Relaxed structures: Fm-3m Cu(100) on P42/mnm TiO2(100)

11 cells of Cu(100) on 5 of TiO2(100), with [01-3] along [01-1]; the film is strained by +0.7% and −3.8% in the plane and +2.2% along its normal. The learned potential PET-MAD placed the film on the substrate, for up to three pairs of terminations. DFT then relaxed up to 6 Å on each side of the interface, with the rest of the substrate held and the rest of the film rigid, and the same atoms of each slab alone.

The interface (Cu77O80Ti40), relaxed in r2SCAN+rVV10:
197
Lattice="2.9574 4.5875 0 -11.8296 4.5875 0 0 0 44.8" pbc="T T F"
O -2.959 1.715 7.119
O -0.002 1.715 7.119
O -8.874 6.302 7.119
O -5.917 6.302 7.119
O -2.959 6.302 7.119
Ti -4.44 2.211 8.093
Ti -1.482 2.211 8.093
Ti -10.354 6.798 8.093
Ti -7.397 6.798 8.093
Ti -4.44 6.798 8.093
O -5.912 3.413 8.875
O -2.955 3.413 8.875
O 0.003 3.413 8.875
O -8.87 8 8.875
O -5.912 8 8.875
O -1.478 1.005 9.462
O -10.35 5.592 9.462
O -7.393 5.592 9.462
O -4.435 5.592 9.462
O -1.478 5.592 9.462
Ti -8.882 4.555 10.335
Ti -5.924 4.555 10.335
Ti -2.967 4.555 10.335
Ti -0.01 4.555 10.335
Ti -8.882 9.142 10.335
O -7.394 3.74 11.23
O -4.437 3.74 11.23
O -1.479 3.74 11.23
O 1.478 3.74 11.23
O -7.394 8.327 11.23
O -2.957 1.45 11.744
O 0.001 1.45 11.744
O -8.872 6.037 11.744
O -5.914 6.037 11.744
O -2.957 6.037 11.744
Ti -4.436 2.294 12.649
Ti -1.479 2.294 12.649
Ti 1.479 2.294 12.649
Ti -7.394 6.881 12.649
Ti -4.436 6.881 12.649
O -5.915 3.192 13.547
O -2.957 3.192 13.547
O 0 3.192 13.547
O -8.872 7.779 13.547
O -5.915 7.779 13.547
O -1.479 0.898 14.044
O -10.351 5.485 14.044
O -7.394 5.485 14.044
O -4.436 5.485 14.044
O -1.479 5.485 14.044
Ti 0 0 14.942
Ti -8.872 4.588 14.942
Ti -5.915 4.588 14.942
Ti -2.957 4.588 14.942
Ti 0 4.587 14.942
O -7.394 3.689 15.84
O -4.436 3.689 15.84
O -1.479 3.689 15.84
O 1.479 3.689 15.84
O -7.394 8.277 15.84
O -2.957 1.396 16.338
O 0 1.396 16.338
O -8.872 5.983 16.338
O -5.915 5.983 16.338
O -2.957 5.983 16.338
Ti -4.436 2.294 17.236
Ti -1.479 2.294 17.236
Ti 1.479 2.294 17.236
Ti -7.394 6.881 17.236
Ti -4.436 6.881 17.236
O -5.915 3.192 18.134
O -2.957 3.192 18.134
O 0 3.192 18.134
O -8.872 7.779 18.134
O -5.915 7.779 18.134
O -1.479 0.898 18.632
O -10.351 5.485 18.632
O -7.394 5.485 18.632
O -4.436 5.485 18.632
O -1.479 5.485 18.632
Ti 0 0 19.53
Ti -8.872 4.588 19.53
Ti -5.915 4.588 19.53
Ti -2.957 4.588 19.53
Ti 0 4.587 19.53
O -7.394 3.699 20.444
O -4.438 3.702 20.441
O -1.474 3.703 20.447
O 1.474 3.699 20.447
O -7.393 8.286 20.442
O -2.953 1.403 20.968
O -0.002 1.391 20.986
O -8.876 5.982 20.976
O -5.914 5.981 20.977
O -2.962 5.984 20.977
Ti -4.434 2.291 21.805
Ti -1.481 2.303 21.814
Ti 1.476 2.299 21.809
Ti -7.396 6.877 21.816
Ti -4.442 6.894 21.802
O -5.924 3.31 22.727
O -2.951 3.317 22.717
O -8.878 7.902 22.71
O -5.908 7.898 22.729
O -0.006 3.304 22.757
O -7.397 5.683 23.342
O -1.471 5.689 23.319
O -1.498 1.108 23.355
O -10.343 5.697 23.362
O -4.447 5.705 23.365
Ti -8.892 4.56 24.047
Ti -5.919 4.559 24.038
Ti -2.981 4.577 24.022
Ti -8.879 9.143 24.029
Ti -0.005 4.575 24.052
O -4.429 3.876 25.022
O -7.404 8.465 25.029
O 1.491 3.935 25.09
O -7.381 3.995 25.17
O -1.506 4.072 25.169
Cu -6.651 2.813 26.864
Cu -0.986 3.211 26.905
Cu -4.462 4.163 26.936
Cu 1.218 4.598 26.927
Cu -7.922 4.993 26.904
Cu -2.265 5.377 26.941
Cu -7.176 8.282 26.944
Cu 0.398 1.212 27.049
Cu -3.132 2.038 27.021
Cu -5.814 6.219 27.036
Cu -9.33 7.011 26.974
Cu -1.373 1.625 28.744
Cu -4.882 2.461 28.713
Cu 0.774 2.897 28.746
Cu -8.359 3.308 28.745
Cu -6.21 4.517 28.742
Cu -0.559 4.938 28.739
Cu -9.685 5.362 28.742
Cu -4.043 5.798 28.716
Cu -7.56 6.622 28.733
Cu -2.719 3.717 28.759
Cu -8.901 8.698 28.773
Cu 0.383 1.209 30.573
Cu -3.127 2.037 30.573
Cu -6.618 2.866 30.571
Cu -0.974 3.288 30.574
Cu -4.464 4.126 30.561
Cu 1.185 4.547 30.575
Cu -7.948 4.961 30.574
Cu -2.308 5.383 30.57
Cu -5.803 6.208 30.567
Cu -9.306 7.035 30.58
Cu -7.15 8.29 30.571
Cu -1.371 1.621 32.384
Cu -4.866 2.455 32.384
Cu 0.78 2.873 32.384
Cu -8.361 3.29 32.384
Cu -2.715 3.707 32.384
Cu -6.21 4.541 32.384
Cu -0.564 4.958 32.384
Cu -9.705 5.375 32.384
Cu -4.059 5.792 32.384
Cu -7.554 6.626 32.384
Cu -8.899 8.711 32.384
Cu 0.378 1.205 34.181
Cu -3.118 2.039 34.181
Cu -6.613 2.873 34.181
Cu -0.967 3.29 34.181
Cu -4.462 4.124 34.181
Cu 1.184 4.541 34.181
Cu -7.957 4.958 34.181
Cu -2.311 5.375 34.181
Cu -5.806 6.209 34.181
Cu -9.301 7.043 34.181
Cu -7.15 8.295 34.181
Cu -1.372 1.621 35.995
Cu -4.867 2.456 35.995
Cu 0.779 2.873 35.995
Cu -8.362 3.29 35.995
Cu -2.716 3.707 35.995
Cu -6.212 4.541 35.995
Cu -0.566 4.958 35.995
Cu -9.707 5.375 35.995
Cu -4.061 5.792 35.995
Cu -7.556 6.626 35.995
Cu -8.9 8.711 35.995
Cu 0.375 1.204 37.756
Cu -3.12 2.038 37.756
Cu -6.615 2.873 37.756
Cu -0.969 3.289 37.756
Cu -4.465 4.124 37.756
Cu 1.181 4.541 37.756
Cu -7.96 4.958 37.756
Cu -2.314 5.375 37.756
Cu -5.809 6.209 37.756
Cu -9.304 7.043 37.756
Cu -7.153 8.294 37.756

The strained slab of Fm-3m Cu(100) alone (Cu77), relaxed in r2SCAN+rVV10:
77
Lattice="2.9574 4.5875 0 -11.8296 4.5875 0 0 0 24" pbc="T T F"
Cu 0.373 1.209 6.589
Cu -3.122 2.043 6.589
Cu -6.617 2.877 6.589
Cu -0.972 3.295 6.589
Cu -4.467 4.129 6.589
Cu 1.179 4.546 6.589
Cu -7.962 4.963 6.589
Cu -2.316 5.38 6.589
Cu -5.811 6.214 6.589
Cu -9.306 7.048 6.589
Cu -7.155 8.299 6.589
Cu -1.375 1.626 8.361
Cu -4.87 2.461 8.361
Cu 0.776 2.877 8.361
Cu -8.365 3.295 8.361
Cu -2.719 3.712 8.361
Cu -6.214 4.546 8.361
Cu -0.568 4.963 8.361
Cu -9.709 5.38 8.361
Cu -4.063 5.797 8.361
Cu -7.558 6.631 8.361
Cu -8.903 8.716 8.361
Cu 0.373 1.209 10.186
Cu -3.122 2.043 10.186
Cu -6.617 2.877 10.186
Cu -0.971 3.295 10.186
Cu -4.466 4.128 10.186
Cu 1.18 4.546 10.186
Cu -7.961 4.963 10.186
Cu -2.315 5.38 10.186
Cu -5.811 6.214 10.186
Cu -9.306 7.048 10.186
Cu -7.155 8.299 10.186
Cu -1.374 1.626 11.999
Cu -4.869 2.46 11.999
Cu 0.777 2.877 11.999
Cu -8.364 3.294 11.999
Cu -2.718 3.711 11.999
Cu -6.213 4.545 11.999
Cu -0.567 4.963 11.999
Cu -9.709 5.379 11.999
Cu -4.063 5.796 11.999
Cu -7.558 6.631 11.999
Cu -8.902 8.716 11.999
Cu 0.374 1.209 13.796
Cu -3.121 2.044 13.796
Cu -6.616 2.878 13.796
Cu -0.97 3.295 13.796
Cu -4.465 4.129 13.796
Cu 1.181 4.546 13.796
Cu -7.96 4.963 13.796
Cu -2.314 5.38 13.796
Cu -5.809 6.214 13.796
Cu -9.305 7.048 13.796
Cu -7.154 8.299 13.796
Cu -1.376 1.626 15.61
Cu -4.871 2.46 15.61
Cu 0.775 2.877 15.61
Cu -8.366 3.294 15.61
Cu -2.72 3.711 15.61
Cu -6.215 4.545 15.61
Cu -0.569 4.963 15.61
Cu -9.71 5.38 15.61
Cu -4.064 5.797 15.61
Cu -7.559 6.631 15.61
Cu -8.904 8.716 15.61
Cu 0.371 1.209 17.371
Cu -3.124 2.043 17.371
Cu -6.619 2.877 17.371
Cu -0.973 3.294 17.371
Cu -4.468 4.128 17.371
Cu 1.178 4.545 17.371
Cu -7.963 4.962 17.371
Cu -2.317 5.379 17.371
Cu -5.812 6.213 17.371
Cu -9.307 7.048 17.371
Cu -7.157 8.299 17.371
